Relaxed structures from a DFT study of the aqueous cleavage of the Si-O bond of Si(CH3)3-OSi(OH)3 (a cluster model of a silylated oxide or low-k film) by water (helped by NH4⁺); 3 further explicit waters

They can include metastable forms and fragments. Learned potentials proposed many of the starting structures.

The reactants' complex (3 C, 24 H, 1 N, 8 O and 2 Si atoms, charge +1, singlet), relaxed in B3LYP-D4 in a continuum of water:
38
pbc="F F F"
C -2.558 -2.283 -1.593
Si -1.997 -0.609 -1.002
C -3.366 0.308 -0.133
C -1.29 0.408 -2.393
O -0.735 -0.872 0.082
Si -0.306 -0.822 1.647
O 0.366 0.637 1.99
O -1.665 -1.1 2.518
O 0.778 -1.975 2.022
O 3.237 -1.603 0.931
N 2.067 1.647 -0.887
O 1.757 -1.124 -1.396
O 3.093 0.992 1.736
O -0.301 2.724 0.395
H -1.729 -2.827 -2.076
H -2.927 -2.894 -0.753
H -3.374 -2.182 -2.328
H -4.169 0.547 -0.85
H -3.003 1.256 0.296
H -3.803 -0.293 0.68
H -0.927 1.38 -2.022
H -2.062 0.601 -3.156
H -0.449 -0.109 -2.883
H 0.054 1.42 1.468
H -1.609 -1.086 3.485
H 1.699 -1.907 1.66
H 3.404 -0.688 1.267
H 4.004 -2.138 1.183
H 1.928 0.658 -1.202
H 2.667 1.626 -0.043
H 2.51 2.199 -1.628
H -1.19 2.709 0.005
H 2.369 -1.413 -0.685
H 0.873 -1.189 -0.987
H 3.555 1.414 2.477
H 2.149 0.909 2.008
H 1.16 2.07 -0.62
H -0.209 3.606 0.788

The products' complex (3 C, 24 H, 1 N, 8 O and 2 Si atoms, charge +1, singlet), relaxed in B3LYP-D4 in a continuum of water:
38
pbc="F F F"
C -2.364 -2.553 -0.278
Si -1.42 -1.748 1.11
C -2.488 -0.596 2.114
C -0.562 -2.995 2.196
O -1.191 1.226 -1.163
Si -0.742 2.711 -0.676
O -0.286 2.772 0.882
O -1.973 3.784 -0.77
O 0.474 3.14 -1.716
O 2.366 1.239 -2.316
N 1.192 -1.312 -2.018
O 3.61 0.794 0.09
O 1.421 0.821 1.641
O -0.247 -0.815 0.325
H -1.701 -3.188 -0.887
H -3.174 -3.187 0.118
H -2.816 -1.794 -0.938
H -3.284 -1.152 2.638
H -1.888 -0.067 2.872
H -2.965 0.159 1.468
H 0.093 -3.654 1.601
H -1.299 -3.627 2.719
H 0.057 -2.495 2.959
H 0.368 2.104 1.214
H -2.317 4.03 -1.642
H 0.862 4.024 -1.63
H 1.706 1.961 -2.185
H 2.867 1.472 -3.113
H 0.643 -1.234 -1.129
H 1.918 -2.03 -1.917
H 0.568 -1.574 -2.788
H 1.636 -0.387 -2.221
H 4.255 1.493 0.276
H 3.248 1.005 -0.805
H 1.646 0.695 2.575
H 2.281 0.833 1.136
H 0.389 -0.301 0.89
H -0.882 0.446 -0.633
